Cubic MoMg6 from first principles

This crystal was modelled from WZn6 (Fm-3m; itself a constructed crystal) by replacing Zn by Mg, then replacing W by Mo.

How was it computed?
r2SCAN: meta-GGA DFT (VASP), gave the structure
HSE06: hybrid DFT (VASP), relaxed for itself
PBEsol: plane-wave DFT (VASP), relaxed for itself

Computing times, on virtual CPUs of a shared AMD EPYC server
Method | k-points | One run
r2SCAN (VASP) | 7×7×7 | not given
r2SCAN (GPAW) | 7×7×7 | 4.2 min on 2 CPUs
PBEsol (VASP) | 7×7×7 | not given
r2SCAN+SOC (VASP) | 7×7×7 | not given
MS-PBEl (VASP) | 7×7×7 | not given
revTPSS (VASP) | 7×7×7 | not given
HSE06 (VASP) | 6×6×6 | not given
PBEsol+DMFT (w2dynamics) | 10×10×10 | not given
One run is the wall time to compute the 7-atom cell from scratch, at fixed geometry with those k-points, plus any analysis of its bands, orbitals and charges, which differs between methods. HSE06 (VASP) takes its exact exchange from every second k-point along each axis. DMFT's k-points and times are for primitive cells, which can have fewer atoms, and one run covers its bands and all the iterations of its loop.

HSE06 tends to make a metal's bands too wide and its moments too large, so a GGA is often nearer to measurement. The density of states is a broadened average over interpolated bands, and can be 20% or more from the value at the Fermi level itself.

What does the calculation predict?
Property | Method and value
Formation energy (eV/atom) | r2SCAN gives 0.268, HSE06 gives 0.263, PBEsol gives 0.271
Volume per atom (Å³) | r2SCAN gives 21.94, HSE06 gives 21.81, PBEsol gives 21.74
Bulk modulus (GPa) | r2SCAN gives 53, PBEsol gives 52
Density of states at E_F (states/eV per atom) | r2SCAN gives 0.98, HSE06 gives 0.58, PBEsol gives 0.89
Shear modulus (GPa) | r2SCAN gives 23, PBEsol gives 24

It has no band gap in r2SCAN, and the states at the Fermi level are mainly Mo d. It has none in HSE06 either. The force field EAM disagrees on the volume per atom, giving 23.89 Å³. Dynamical mean-field theory (PBEsol+DMFT in w2dynamics; U = 3.2 eV and J = 0.53 eV on Mo d) describes the paramagnet at 600 K. Such results depend on U and J. The paramagnet is a Fermi liquid. It has a mass enhancement of 1.2 and no large unscreened d moment.

What is known of its stability?
At 0 K, PBEsol finds no imaginary vibration at the zone centre, though local-orbital LDA in the program SIESTA finds it unstable, with imaginary vibration at the zone centre (down to 42i cm⁻¹). In r2SCAN it is unstable against its elements.

Where are the atoms?
The crystal is cubic (Fm-3m). Its primitive cell in POSCAR format:
MoMg6
1.0
0 4.2503 4.2503
4.2503 0 4.2503
4.2503 4.2503 0
Mg Mo
6 1
Direct
0.5 0 0
0.5 0 0.5
0 0.5 0.5
0 0.5 0
0.5 0.5 0
0 0 0.5
0 0 0